Relaxed point defects in Cs2Nd2SSe3 (R-3m)

Each is one defect in a periodic cell, named by the atoms that it adds and removes. Nearby atoms may have rearranged, and its site needn't be the most stable one. Unless it was free, the lattice is the bulk crystal's, which may come from another functional.

S in place of one Nd atom (Cs12Nd11S7Se18, charge -1), loosely relaxed in r2SCAN+rVV10:
48
Lattice="-4.3137 2.4905 8.286 8.6274 -4.9811 8.286 12.9412 7.4716 0" pbc="T T T"
Cs 6.459 3.744 0.028
Se 8.617 2.509 2.548
Se 15.142 6.08 2.543
Se 10.818 6.204 2.525
S 4.303 2.486 2.683
Nd -2.117 1.221 4.131
Nd 8.613 4.992 4.108
Nd 2.243 1.22 4.243
Nd 6.423 1.196 4.205
Nd 12.943 4.886 4.253
S 12.953 7.441 5.625
S 8.625 -0.01 5.674
Se 6.494 3.78 5.74
Se 4.324 0.134 5.844
Se 10.71 3.699 5.766
Se 2.167 3.752 5.762
Se 8.658 7.448 5.76
Se 14.938 3.64 5.873
Cs 2.181 -1.25 8.243
Cs 17.263 2.552 8.247
Cs 10.819 6.208 8.232
Cs 6.413 -1.29 8.257
Cs 10.754 -1.283 8.308
Cs -4.224 2.44 8.311
Cs 0.054 2.413 8.293
Cs 12.831 2.431 8.318
Cs 8.583 2.47 8.307
Cs 4.4 2.6 8.287
Cs 6.479 6.244 8.293
Se 8.672 -2.53 10.824
Se 6.463 1.202 10.83
Se 2.325 1.317 10.753
Se 15.088 1.312 10.806
Se 12.851 5.02 10.814
Se 10.751 1.261 10.858
S 8.603 4.95 10.983
S 17.252 4.961 10.979
S 12.888 7.394 10.962
Nd 8.607 -0.034 12.427
Nd 12.953 0.042 12.432
Nd 6.415 3.684 12.436
Nd 4.264 -0.046 12.501
Nd 15.134 3.807 12.533
Nd 10.712 3.768 12.564
S 12.932 2.491 13.933
Se 6.521 -1.29 14.066
Se 8.57 2.431 14.078
Se 15.236 6.142 14.148

S in place of one Nd atom (Cs12Nd11S7Se18, charge -3), loosely relaxed in r2SCAN+rVV10:
48
Lattice="-4.3137 2.4905 8.286 8.6274 -4.9811 8.286 12.9412 7.4716 0" pbc="T T T"
Se 8.652 2.59 2.538
Se 10.77 6.291 2.531
Se 2.101 -1.172 2.562
S 4.32 2.541 2.629
Nd 6.433 1.205 4.147
Nd 10.794 1.299 4.126
Nd 8.624 5.067 4.136
Nd 2.218 1.194 4.169
Nd 13.038 5.031 4.202
S -0.024 0.071 5.657
S 8.669 0.087 5.664
Se 6.503 3.824 5.747
Se 4.339 0.225 5.849
Se 2.154 3.79 5.777
Se 10.732 3.779 5.77
Se 8.608 7.527 5.755
Se 14.776 3.681 6.039
Cs 12.738 2.084 8.169
Cs 17.229 2.651 8.246
Cs 10.738 -1.287 8.284
Cs 6.412 -1.178 8.254
Cs 15.106 -1.2 8.283
Cs 2.209 -1.126 8.256
Cs -4.218 2.454 8.346
Cs 8.627 2.559 8.305
Cs 4.404 2.672 8.294
Cs 6.479 6.342 8.279
Cs 10.827 6.338 8.316
Cs 0.036 2.471 8.381
Se 12.98 4.422 10.275
Se 8.602 -2.472 10.799
Se 10.74 1.231 10.847
Se 6.502 1.293 10.82
Se 15.103 1.281 10.812
Se 2.329 1.378 10.75
S 8.645 5.045 10.921
S 4.288 -2.42 10.961
S 12.84 5.826 11.991
Nd 6.45 -3.689 12.43
Nd 8.622 -0.021 12.414
Nd 12.942 0.04 12.423
Nd 10.863 3.899 12.429
Nd 4.236 0.06 12.462
Nd 14.987 3.956 12.457
S 12.935 2.498 13.934
Se 8.632 2.443 13.959
Se 6.523 -1.235 14.066
Se 2.431 -1.228 14.259

S in place of one Nd atom (Cs12Nd11S7Se18, charge -2, atomic moments summing to 0.6 μB), loosely relaxed in r2SCAN+rVV10:
48
Lattice="-4.3137 2.4905 8.286 8.6274 -4.9811 8.286 12.9412 7.4716 0" pbc="T T T"
Cs 6.48 3.739 0.012
Se 2.062 -1.173 2.492
Se 8.661 2.578 2.543
Se 10.756 6.284 2.522
S 4.316 2.528 2.628
Nd 2.212 1.185 4.146
Nd 6.435 1.193 4.137
Nd 10.797 1.301 4.134
Nd 8.628 5.035 4.142
Nd 13.01 5.05 4.132
S 8.667 0.05 5.644
S -0.027 0.056 5.629
Se 6.507 3.799 5.741
Se 4.333 0.207 5.82
Se 2.139 3.77 5.757
Se 10.768 3.786 5.768
Se 8.614 7.523 5.76
Se 14.849 3.702 5.962
Cs 6.409 -1.167 8.242
Cs 2.226 -1.107 8.22
Cs 12.802 2.23 8.222
Cs 8.65 -4.942 8.323
Cs 10.755 -1.258 8.288
Cs 8.631 2.542 8.29
Cs 17.219 2.601 8.283
Cs 4.386 2.667 8.279
Cs 6.501 6.292 8.297
Cs 10.8 6.345 8.268
Cs 0.023 2.469 8.36
Se 12.972 4.64 10.411
Se 2.305 1.354 10.735
Se 8.597 -2.443 10.8
Se 6.509 1.298 10.811
Se 10.759 1.26 10.846
Se 15.095 1.272 10.813
S 8.674 5.017 10.946
S 4.273 -2.451 10.953
S 12.922 5.864 12.276
Nd 6.456 -3.681 12.42
Nd 8.626 -0.002 12.424
Nd 12.938 0.003 12.431
Nd 4.257 0.081 12.379
Nd 10.851 3.834 12.488
Nd 15.032 3.825 12.477
Se 6.476 -1.212 14.046
Se 8.638 2.474 14.012
S 12.944 2.453 13.955
Se 2.324 -1.245 14.17

Se in place of one Cs atom (Cs11Nd12S6Se19, charge +1), relaxed in r2SCAN+rVV10:
48
Lattice="-4.3137 2.4905 8.286 8.6274 -4.9811 8.286 12.9412 7.4716 0" pbc="T T T"
Cs 6.335 3.685 0.049
Se 2.374 -1.036 2.436
Se 8.583 2.532 2.518
Se 10.82 6.215 2.455
S 4.315 2.59 2.777
Nd -2.092 1.215 4.082
Nd 12.825 4.855 4.123
Nd 8.619 5.038 4.09
Nd 6.431 1.42 4.226
Nd 2.182 1.433 4.253
Nd 17.258 4.914 4.257
S 13.036 7.365 5.421
S 8.555 -0.063 5.486
Se 10.76 3.722 5.722
Se 15.067 3.753 5.723
Se 8.659 7.496 5.719
Se 4.323 0.002 5.759
Se 6.492 3.842 5.79
Se 2.104 3.851 5.79
Cs 2.122 -1.209 8.228
Cs 6.524 -1.242 8.246
Cs 4.226 2.565 8.245
Cs 10.848 6.272 8.201
Cs 10.951 -1.422 8.319
Cs 8.627 2.464 8.256
Cs 12.931 2.501 8.271
Cs 17.252 2.492 8.261
Cs 6.444 6.282 8.255
Se 0.011 1.561 9.342
Se 6.411 1.233 10.743
Se 1.963 1.43 10.723
Se 8.671 -2.46 10.787
Se 10.775 1.259 10.763
Se 15.092 1.275 10.783
Se 12.939 5.051 10.813
S 4.325 -2.489 10.901
S 8.612 4.964 10.884
Nd 8.626 0.033 12.385
Nd 6.413 3.695 12.366
Nd 10.771 3.728 12.393
Nd 15.107 3.736 12.396
Nd 4.448 -0.127 12.456
Nd 12.916 0.098 12.456
S 12.93 2.566 13.9
Se 6.524 -1.292 14.007
Se 2.188 -1.235 14.024
Se 8.589 2.519 13.993
Cs 4.397 -2.467 16.521

Se in place of one Cs atom (Cs11Nd12S6Se19, charge +3), loosely relaxed in r2SCAN+rVV10:
48
Lattice="-4.3137 2.4905 8.286 8.6274 -4.9811 8.286 12.9412 7.4716 0" pbc="T T T"
Se 12.944 7.468 1.366
Se 1.895 -1.089 2.326
Se 11.061 6.39 2.333
Se 8.613 2.55 2.479
S 4.248 2.455 2.643
Nd 6.463 1.201 4.063
Nd 8.435 4.881 4.235
Nd 2.28 1.305 4.299
Nd 12.948 4.845 4.293
S 0.011 -0.006 5.51
S 8.629 0.008 5.524
Se 4.335 -0.055 5.73
Se 6.391 3.695 5.737
Se 10.736 3.748 5.71
Se 15.155 3.743 5.724
Se 2.123 3.774 5.713
Se 8.612 7.413 5.736
Cs 6.515 -1.26 8.209
Cs 10.751 -1.229 8.201
Cs -0.009 2.501 8.223
Cs 8.612 2.499 8.245
Cs 17.286 2.455 8.208
Cs 10.767 6.227 8.221
Cs 6.435 6.251 8.198
Cs 4.286 2.469 8.282
Cs 12.942 2.523 8.28
Cs 15.151 6.194 8.291
Se 8.627 -2.815 10.617
Se 2.098 1.201 10.78
Se 6.522 1.217 10.767
Se 10.72 1.225 10.762
Se 15.148 1.214 10.765
Se 12.95 5.053 10.784
S 4.384 -2.532 10.947
S 8.628 5.056 10.927
Nd 12.901 0.021 12.338
Nd 6.435 3.761 12.342
Nd 4.355 0.002 12.378
Nd 15.118 3.694 12.377
Nd 10.818 3.757 12.35
Nd 8.616 0.214 12.525
Nd 6.347 -3.664 12.627
Nd 0.224 -0.128 12.564
S 12.932 2.484 13.813
Se 6.509 -1.202 14.022
Se 8.621 2.576 14.023
Se 15.214 6.154 14.073
Cs 10.768 1.255 16.535

Se in place of one Cs atom (Cs11Nd12S6Se19, charge -1), relaxed in r2SCAN+rVV10:
48
Lattice="-4.3137 2.4905 8.286 8.6274 -4.9811 8.286 12.9412 7.4716 0" pbc="T T T"
Se 8.649 2.511 2.561
Se 15.09 6.219 2.593
Se 10.814 6.271 2.582
S 4.409 2.582 2.699
Nd 2.313 1.343 4.04
Nd 12.939 4.809 4.05
Nd 4.308 -2.461 4.172
Nd 10.748 1.19 4.189
Nd 6.5 1.268 4.192
Nd 4.351 5.026 4.188
Nd 8.652 5.008 4.159
Nd -2.065 1.3 4.391
S 13.214 7.31 5.455
S 8.619 0.024 5.681
Se 2.173 3.771 5.705
Se 4.333 0.029 5.796
Se 10.804 3.717 5.768
Se 15.101 3.732 5.8
Se 6.499 3.778 5.825
Se 8.605 7.447 5.804
Se -0.577 1.197 7.006
Cs 6.452 -1.275 8.34
Cs 10.871 -1.303 8.346
Cs 2.003 -1.067 8.284
Cs 8.622 2.445 8.288
Cs -4.115 2.491 8.302
Cs 4.136 2.52 8.299
Cs 12.976 2.514 8.316
Cs 2.079 6.102 8.33
Cs 6.413 6.282 8.304
Cs 17.298 2.575 8.356
Cs 10.646 6.062 8.413
Se 6.453 1.276 10.774
Se 10.811 1.281 10.822
Se 15.136 1.264 10.814
Se 8.627 -2.475 10.861
Se 2.098 1.307 10.867
Se 12.956 4.994 10.857
S 4.348 -2.485 11.027
S 8.606 4.886 10.971
Nd 4.283 0.022 12.406
Nd 8.627 0.023 12.439
Nd 10.838 3.719 12.497
Nd 15.143 3.769 12.453
Se 6.422 -1.019 14.02
S 12.963 2.517 13.966
Se 2.171 -1.236 14.086
Se 8.645 2.506 14.076

Se in place of one Cs atom (Cs11Nd12S6Se19, charge -3), relaxed in r2SCAN+rVV10:
48
Lattice="-4.3137 2.4905 8.286 8.6274 -4.9811 8.286 12.9412 7.4716 0" pbc="T T T"
Cs 6.155 3.379 0.203
Se 10.69 6.192 2.347
Se 8.589 2.489 2.571
Se 2.174 -1.094 2.725
S 4.222 2.461 2.926
Nd 12.932 4.918 3.963
Nd 8.623 4.99 4.12
Nd 4.289 -2.432 4.159
Nd 6.392 1.215 4.194
Nd 10.753 1.245 4.182
Nd 1.922 1.311 4.825
S 12.582 7.185 5.337
S 8.66 -0.013 5.708
Se 15.042 3.699 5.709
Se 2.19 4.156 5.668
Se 6.489 3.769 5.754
Se 10.757 3.77 5.75
Se 8.582 7.463 5.758
Se 4.397 -0.077 5.908
Se 1.044 1.693 7.556
Cs 17.174 2.48 8.207
Cs 6.403 6.17 8.248
Cs 11.174 6.747 8.231
Cs 6.553 -1.277 8.34
Cs -4.098 2.491 8.326
Cs 8.594 2.527 8.262
Cs 4.194 2.552 8.291
Cs 12.909 2.567 8.255
Cs 15.116 6.134 8.34
Cs 10.936 -1.554 8.399
Se 10.765 1.257 10.685
Se 15.112 1.278 10.738
Se 6.422 1.276 10.802
Se 12.895 4.999 10.832
Se 8.658 -2.501 10.907
S 8.576 4.867 10.874
S 17.199 5.001 10.919
Se 2.16 1.233 10.951
Nd 19.355 3.721 12.34
Nd 8.617 0.02 12.406
Nd 12.951 0.005 12.374
Nd 10.757 3.701 12.408
Nd 15.068 3.749 12.423
Nd 4.294 0.006 12.47
S 12.938 2.541 13.89
Se 6.48 -1.277 13.979
Se 8.596 2.508 14.089
Se 15.103 6.185 14.111

Se in place of one Cs atom (Cs11Nd12S6Se19, charge +2, atomic moments summing to 0.6 μB), relaxed in r2SCAN+rVV10:
48
Lattice="-4.3137 2.4905 8.286 8.6274 -4.9811 8.286 12.9412 7.4716 0" pbc="T T T"
Se 12.949 7.461 1.774
Se 2.107 -1.215 2.426
Se 10.854 6.262 2.415
Se 8.634 2.543 2.469
S 4.257 2.462 2.64
Nd 6.473 1.229 4.064
Nd 8.508 4.927 4.189
Nd 2.244 1.286 4.261
Nd 12.949 4.882 4.261
S 8.627 0.005 5.522
S 0.007 -0.005 5.567
Se 4.342 -0.029 5.729
Se 6.44 3.722 5.723
Se 10.751 3.73 5.721
Se 15.137 3.724 5.73
Se 2.143 3.766 5.72
Se 8.603 7.447 5.717
Cs 6.513 -1.298 8.197
Cs 10.754 -1.268 8.191
Cs -0.054 2.523 8.218
Cs 8.614 2.491 8.243
Cs 17.323 2.478 8.198
Cs 6.473 6.264 8.191
Cs 10.727 6.255 8.22
Cs 4.311 2.486 8.264
Cs 12.948 2.493 8.264
Cs 15.141 6.199 8.277
Se 8.631 -2.577 10.693
Se 6.509 1.213 10.742
Se 15.147 1.228 10.744
Se 2.106 1.235 10.757
Se 10.742 1.215 10.755
Se 12.926 5.03 10.755
S 4.368 -2.523 10.915
S 8.623 5.043 10.927
Nd 12.927 0.012 12.342
Nd 6.453 3.741 12.343
Nd 10.801 3.743 12.349
Nd 4.338 -0.002 12.358
Nd 15.111 3.716 12.36
Nd 8.611 0.127 12.473
Nd 13.078 7.39 12.484
Nd 6.373 -3.68 12.562
S 12.934 2.485 13.809
Se 2.215 -1.279 14.003
Se 6.479 -1.214 14.002
Se 8.623 2.521 14.005
Cs 10.777 1.254 16.531

Se in place of one Cs atom (Cs11Nd12S6Se19, charge -2, atomic moments summing to 0.6 μB), relaxed in r2SCAN+rVV10:
48
Lattice="-4.3137 2.4905 8.286 8.6274 -4.9811 8.286 12.9412 7.4716 0" pbc="T T T"
Cs 6.258 3.581 0.172
Se 10.736 6.21 2.439
Se 2.17 -1.161 2.649
Se 8.6 2.49 2.559
S 4.252 2.485 2.869
Nd 12.944 4.904 4.019
Nd 4.288 -2.461 4.155
Nd 6.417 1.227 4.182
Nd 10.754 1.224 4.172
Nd 8.637 4.976 4.15
Nd 10.754 8.694 4.151
Nd 2.019 1.287 4.542
S 12.676 7.151 5.511
S 8.636 -0.018 5.675
Se 10.761 3.723 5.763
Se 15.062 3.708 5.754
Se 6.491 3.753 5.79
Se 2.247 4.101 5.759
Se 8.582 7.456 5.778
Se 4.372 -0.064 5.863
Se 0.891 1.926 7.118
Cs 6.524 -1.278 8.333
Cs 2.058 -1.169 8.288
Cs -4.138 2.494 8.324
Cs 4.164 2.507 8.299
Cs 8.611 2.462 8.283
Cs 12.917 2.529 8.282
Cs 17.222 2.518 8.261
Cs 6.398 6.201 8.274
Cs 10.905 6.437 8.279
Cs 10.939 -1.518 8.403
Se 6.439 1.25 10.805
Se 10.775 1.23 10.763
Se 15.134 1.284 10.786
Se 12.91 4.986 10.826
Se 8.639 -2.502 10.913
Se 2.125 1.249 10.888
S 8.598 4.872 10.898
S 17.228 4.982 10.934
Nd 4.278 0.006 12.444
Nd 12.984 0.015 12.404
Nd 10.776 3.703 12.436
Nd 15.083 3.763 12.435
Nd 8.608 0.012 12.456
S 12.951 2.539 13.914
Se 6.434 -1.24 13.99
Se 8.603 2.502 14.089
Se 15.098 6.208 14.096

Se in place of one Nd atom (Cs12Nd11S6Se19, charge -1), loosely relaxed in r2SCAN+rVV10:
48
Lattice="-4.3137 2.4905 8.286 8.6274 -4.9811 8.286 12.9412 7.4716 0" pbc="T T T"
Se 14.986 6.278 2.448
Se 8.663 2.528 2.517
Se 10.732 6.241 2.498
S 4.306 2.48 2.624
Nd 2.107 1.175 4.041
Nd 6.501 1.182 4.039
Nd 12.965 5.036 4.037
Nd 4.305 4.924 4.126
Nd 8.633 4.982 4.155
S 8.63 0.004 5.605
Se 17.216 4.991 5.552
S 12.921 7.466 5.586
Se 2.149 3.682 5.741
Se 6.487 3.708 5.723
Se 10.816 3.748 5.742
Se 8.598 7.476 5.747
Se 4.298 0.1 5.798
Se 15.004 3.686 5.791
Cs 10.758 -1.28 8.253
Cs 6.415 -1.24 8.306
Cs -0.003 2.408 8.314
Cs 12.899 2.362 8.28
Cs 8.648 2.486 8.254
Cs 17.207 2.513 8.305
Cs 21.535 2.499 8.272
Cs 4.388 2.581 8.283
Cs 2.16 6.186 8.255
Cs 6.471 6.246 8.253
Cs 10.841 6.248 8.316
Cs 15.045 6.242 8.358
Se 2.281 1.316 10.721
Se 12.932 4.815 10.722
Se 8.578 -2.474 10.786
Se 10.758 1.176 10.797
Se 15.101 1.179 10.795
Se 6.515 1.254 10.798
S 8.62 4.971 10.904
S 17.233 4.978 10.933
Nd 4.277 0.06 12.335
Nd 10.84 3.718 12.322
Nd 15.017 3.711 12.333
Nd 8.618 -0.027 12.438
Nd 19.372 3.745 12.427
Nd 6.504 3.751 12.415
S 12.925 2.465 13.891
Se 6.439 -1.244 14.033
Se 8.647 2.466 14.009
Se 15.128 6.187 14.057

Se in place of one Nd atom (Cs12Nd11S6Se19, charge -3), loosely relaxed in r2SCAN+rVV10:
48
Lattice="-4.3137 2.4905 8.286 8.6274 -4.9811 8.286 12.9412 7.4716 0" pbc="T T T"
Cs 6.351 3.603 0.054
Se 2.225 -1.238 2.521
Se 8.668 2.574 2.48
Se 10.837 6.176 2.502
S 4.28 2.539 2.658
Nd 2.194 1.246 4.132
Nd 6.556 1.235 4.142
Nd 10.756 1.222 4.149
Nd 13.023 5.017 4.139
Nd 4.269 4.962 4.163
Nd 8.661 5.004 4.155
S 0.058 0.007 5.598
Se 4.372 -0.003 5.748
Se 10.852 3.825 5.748
S 8.655 0.41 5.779
Se 2.156 3.716 5.77
Se 6.486 3.807 5.761
Se 15.136 3.761 5.753
Se 8.667 7.502 5.762
Se 18.869 3.453 6.282
Cs 10.648 -1.207 8.122
Cs -0.089 2.493 8.192
Cs 10.887 6.32 8.249
Cs 6.49 -1.173 8.335
Cs 4.388 2.478 8.315
Cs 12.966 2.507 8.274
Cs 8.721 2.719 8.311
Cs 6.513 6.254 8.263
Cs 2.35 -1.239 8.399
Cs 16.979 2.022 8.368
Se 2.018 1.535 10.606
S 17.355 4.476 10.574
Se 6.625 1.385 10.74
Se 8.693 -2.475 10.762
Se 10.81 1.261 10.784
Se 12.941 4.982 10.773
Se 15.04 1.193 10.889
S 8.69 5.048 10.959
Nd 6.452 -3.661 12.325
Nd 0.244 0.013 12.392
Nd 8.542 0.02 12.389
Nd 10.808 3.755 12.429
Nd 15.175 3.827 12.402
Se 3.093 -0.886 12.853
S 12.926 2.446 13.867
Se 6.584 -1.294 13.989
Se 8.658 2.506 14.065
Cs 4.374 -2.413 16.505

Se in place of one Nd atom (Cs12Nd11S6Se19, charge -2, atomic moments summing to 0.6 μB), loosely relaxed in r2SCAN+rVV10:
48
Lattice="-4.3137 2.4905 8.286 8.6274 -4.9811 8.286 12.9412 7.4716 0" pbc="T T T"
Cs 6.392 3.654 0.031
Se 2.218 -1.238 2.528
Se 8.633 2.543 2.505
Se 10.832 6.196 2.511
S 4.325 2.503 2.675
Nd 2.199 1.258 4.15
Nd 8.658 5.01 4.147
Nd 12.989 4.998 4.144
Nd 10.742 1.215 4.169
Nd 6.555 1.265 4.229
S 0.058 -0.006 5.617
Se 8.621 7.516 5.743
Se 4.352 -0.032 5.764
S 8.639 0.39 5.806
Se 2.184 3.729 5.769
Se 15.138 3.736 5.756
Se 6.481 3.819 5.769
Se 10.83 3.825 5.752
Cs 10.649 -1.224 8.15
Cs 0.012 2.503 8.238
Cs 10.826 6.317 8.241
Cs 2.269 -1.268 8.34
Cs 17.113 2.161 8.302
Cs -4.226 2.526 8.286
Cs 4.392 2.47 8.319
Cs 12.929 2.484 8.265
Cs 8.711 2.708 8.333
Cs 6.499 6.243 8.283
Cs 6.496 -1.138 8.371
S 17.346 4.546 10.642
Se 2.074 1.414 10.713
Se 8.685 -2.488 10.791
Se 10.79 1.231 10.799
Se 15.069 1.211 10.823
Se 6.602 1.373 10.776
Se 12.888 4.972 10.757
S 8.666 5.04 10.972
Nd 15.14 3.789 12.332
Nd 6.489 -3.679 12.395
Nd 0.095 -0.014 12.386
Nd 8.524 0.003 12.415
Nd 12.914 -0.006 12.427
Nd 10.775 3.721 12.417
Se 3.091 -0.767 12.478
S 12.948 2.474 13.856
Se 6.577 -1.332 14.061
Se 8.644 2.488 14.069
Se 14.806 6.062 14.414

Cs in place of one S atom (Cs13Nd12S5Se18, charge +3), loosely relaxed in r2SCAN+rVV10:
48
Lattice="-4.3137 2.4905 8.286 8.6274 -4.9811 8.286 12.9412 7.4716 0" pbc="T T T"
S 4.577 2.674 2.549
Se 2.045 -1.181 2.628
Se 8.709 2.509 2.599
Se 10.897 6.28 2.649
Nd 2.582 1.504 3.812
Nd 12.93 4.488 3.81
Nd 4.255 -2.45 4.186
Nd 6.584 1.296 4.208
Nd 8.682 5.01 4.192
Nd 4.418 5.067 4.212
Cs -0.029 0.015 5.746
S 8.616 -0.02 5.684
Se 4.211 0.083 5.743
Se 10.913 3.775 5.749
Se 14.976 3.777 5.732
Se 8.749 7.554 5.746
Se 2.191 3.609 5.754
Se 6.544 3.77 5.825
Cs 8.586 -4.954 8.281
Cs 10.711 -1.255 8.278
Cs 6.467 -1.193 8.272
Cs 8.664 2.348 8.286
Cs 12.952 2.43 8.34
Cs 4.371 2.51 8.342
Cs 17.209 2.466 8.275
Cs 2.296 6.268 8.286
Cs 6.443 6.297 8.272
Cs 2.199 -1.266 8.419
Cs 0.022 2.763 8.46
Cs 10.556 6.074 8.456
S 4.066 -2.346 10.829
S 8.603 4.664 10.837
Se 8.637 -2.614 10.935
Se 6.461 1.168 10.885
Se 10.809 1.166 10.884
Se 2.106 1.297 10.85
Se 15.161 1.295 10.881
Se 12.868 5.006 10.856
Nd 6.063 -3.499 12.072
Nd 8.635 -0.063 12.478
Nd 4.232 0.071 12.488
Nd 6.45 3.605 12.498
Nd 10.799 3.605 12.493
Nd 14.998 3.769 12.486
Se 6.46 -1.39 14.03
S 12.954 2.514 13.972
Se 8.633 2.408 14.109
Se 15.034 6.26 14.083

Cs in place of one Se atom (Cs13Nd12S6Se17, charge +3), relaxed in r2SCAN+rVV10:
48
Lattice="-4.3137 2.4905 8.286 8.6274 -4.9811 8.286 12.9412 7.4716 0" pbc="T T T"
Se 15.086 5.932 2.433
Se 8.575 2.526 2.571
Se 10.85 6.22 2.599
S 4.194 2.55 2.786
Nd 2.155 0.806 3.855
Nd -2.101 1.248 4.191
Nd 6.42 1.262 4.203
Nd 10.713 1.278 4.184
Nd 12.936 4.842 4.196
Nd 8.724 5.007 4.204
S 0.132 0.037 5.616
S 8.583 0.014 5.65
Cs 2.061 3.789 5.674
Se 4.196 0.039 5.766
Se 10.775 3.683 5.799
Se 15.118 3.656 5.819
Se 6.367 3.801 5.765
Se 8.698 7.476 5.819
Cs 8.65 -4.944 8.291
Cs 6.435 -1.26 8.284
Cs 10.732 -1.227 8.265
Cs 12.908 2.436 8.291
Cs 8.613 2.512 8.283
Cs 17.413 2.536 8.293
Cs 10.821 6.052 8.291
Cs 6.536 6.235 8.349
Cs 15.111 6.15 8.348
Cs 15.15 -1.079 8.404
Cs -0.125 2.353 8.403
Cs 4.238 2.52 8.377
Se 6.229 1.374 10.663
Se 15.342 1.391 10.719
Se 8.743 -2.437 10.929
Se 10.786 1.105 10.927
Se 2.089 1.256 10.855
Se 12.971 4.911 10.888
S 4.372 -2.459 11.028
S 8.622 4.899 11.027
Nd 8.247 0.208 12.061
Nd 13.313 0.206 12.137
Nd 4.239 0.03 12.469
Nd 10.799 3.67 12.477
Nd 15.206 3.793 12.486
Nd 12.956 7.36 12.49
S 12.964 2.338 13.903
Se 6.628 -1.178 14.024
Se 8.637 2.301 14.024
Se 2.188 -1.226 14.087

Cs in place of one Nd atom (Cs13Nd11S6Se18, charge -2), relaxed in r2SCAN+rVV10:
48
Lattice="-4.3137 2.4905 8.286 8.6274 -4.9811 8.286 12.9412 7.4716 0" pbc="T T T"
Se 2.138 -1.226 2.507
Se 8.619 2.515 2.501
Se 10.794 6.174 2.499
S 4.274 2.514 2.661
Nd 2.156 1.244 4.14
Nd 10.785 1.262 4.139
Nd 8.626 4.98 4.139
Nd 12.967 5.003 4.127
Nd 4.322 -2.49 4.165
Nd 6.474 1.256 4.176
Nd 4.285 4.955 4.152
S 12.978 7.445 5.617
Se 10.828 3.809 5.731
Se 4.295 0.004 5.794
S 8.644 0.419 5.776
Se 2.171 3.714 5.772
Se 15.063 3.731 5.773
Se 6.46 3.785 5.78
Se 8.635 7.444 5.778
Cs 10.72 -1.238 8.207
Cs 6.47 -1.246 8.281
Cs 17.112 2.248 8.292
Cs -0.002 2.489 8.281
Cs 4.325 2.453 8.344
Cs 12.941 2.489 8.282
Cs 8.767 2.728 8.273
Cs 2.091 6.154 8.299
Cs 6.472 6.223 8.283
Cs 10.848 6.296 8.265
Cs 2.222 -1.256 8.358
Se 1.89 1.411 10.741
Se 6.769 1.432 10.666
Se 8.643 -2.497 10.771
Se 10.818 1.246 10.791
Se 15.051 1.169 10.833
S 17.237 4.56 10.785
Se 12.93 4.982 10.793
S 8.675 5.038 10.952
Cs 4.312 -0.002 12.425
Nd 8.616 -0.002 12.399
Nd 10.783 3.735 12.425
Nd 15.096 3.716 12.425
Nd 19.403 3.722 12.387
S 12.892 2.43 13.897
Se 6.734 -1.413 14.107
Se 8.637 2.487 14.058
Se 14.795 6.037 14.184
Cs 4.298 -2.456 16.506

Cs in place of one Nd atom (Cs13Nd11S6Se18, charge -1, atomic moments summing to 0.6 μB), relaxed in r2SCAN+rVV10:
48
Lattice="-4.3137 2.4905 8.286 8.6274 -4.9811 8.286 12.9412 7.4716 0" pbc="T T T"
Se 2.155 -1.23 2.514
Se 8.615 2.508 2.507
Se 10.796 6.162 2.496
S 4.285 2.501 2.67
Nd 2.154 1.243 4.139
Nd 4.292 4.967 4.148
Nd 8.626 4.978 4.139
Nd 12.961 4.994 4.131
Nd 10.775 8.667 4.07
Nd 6.479 1.294 4.207
Nd 10.786 1.288 4.154
Nd 17.221 4.963 4.19
S 0.025 -0.013 5.612
Se 10.823 3.812 5.742
Se 4.299 0.002 5.789
S 8.639 0.402 5.772
Se 2.157 3.717 5.763
Se 15.058 3.723 5.78
Se 6.455 3.796 5.784
Se 8.638 7.451 5.768
Cs 10.726 -1.219 8.223
Cs 2.213 -1.275 8.341
Cs 6.47 -1.247 8.281
Cs 17.125 2.254 8.289
Cs -0.002 2.488 8.281
Cs 4.323 2.47 8.326
Cs 12.94 2.489 8.282
Cs 8.756 2.723 8.275
Cs 2.101 6.164 8.296
Cs 6.47 6.224 8.282
Cs 10.839 6.286 8.269
Se 6.751 1.421 10.68
Se 8.64 -2.493 10.773
Se 15.057 1.166 10.822
Se 10.822 1.253 10.783
Se 1.899 1.391 10.753
S 17.241 4.574 10.793
Se 12.933 4.99 10.802
S 8.667 5.032 10.957
Cs 4.312 -0.002 12.424
Nd 8.659 0.015 12.374
Nd 10.784 3.733 12.425
Nd 15.092 3.691 12.41
S 12.9 2.436 13.896
Se 8.632 2.48 14.048
Se 6.725 -1.392 14.097
Se 14.815 6.048 14.171
Cs 4.3 -2.472 16.526

Nd in place of one S atom (Cs12Nd13S5Se18, charge +1, atomic moments summing to 1.1 μB), relaxed in r2SCAN+rVV10:
48
Lattice="-4.3137 2.4905 8.286 8.6274 -4.9811 8.286 12.9412 7.4716 0" pbc="T T T"
Cs 6.593 3.79 0.021
Se 10.794 6.096 2.374
Se 15.102 6.217 2.478
Se 8.665 2.452 2.551
S 4.379 2.557 2.76
Nd 2.224 1.279 4.058
Nd 8.692 4.942 4.133
Nd 12.941 4.899 4.058
Nd 6.527 1.224 4.217
Nd 10.793 1.191 4.204
Nd 4.359 5.001 4.215
S 8.654 -0.058 5.676
Se 4.28 -0.008 5.737
Se 15.088 3.759 5.731
Se 8.873 7.507 5.689
Se 2.154 3.664 5.794
Se 6.548 3.723 5.789
Se 10.845 3.755 5.79
Nd -1.256 0.749 6.368
Cs 6.441 -1.209 8.227
Cs 10.862 -1.245 8.24
Cs 17.209 2.492 8.233
Cs 6.521 6.162 8.243
Cs 2.139 -1.225 8.328
Cs 4.361 2.442 8.313
Cs 8.642 2.361 8.309
Cs 13.011 2.458 8.314
Cs 0.203 2.915 8.645
Cs 10.542 5.831 8.628
Se 8.74 -2.44 10.651
S 4.14 -2.391 10.803
Se 10.836 1.226 10.838
Se 2.187 1.245 10.858
Se 6.5 1.202 10.861
Se 15.15 1.233 10.871
Se 12.964 4.949 10.864
S 8.615 4.89 11.037
Nd 19.304 3.796 11.813
Nd 0.005 -0.001 12.423
Nd 4.319 -0.02 12.443
Nd 8.689 -0.041 12.414
Nd 15.125 3.733 12.446
Nd 10.831 3.686 12.499
Se 6.546 -1.46 13.971
S 13.005 2.499 13.968
Se 8.675 2.423 14.069
Se 15.107 6.216 14.05
Cs 17.246 4.98 16.536
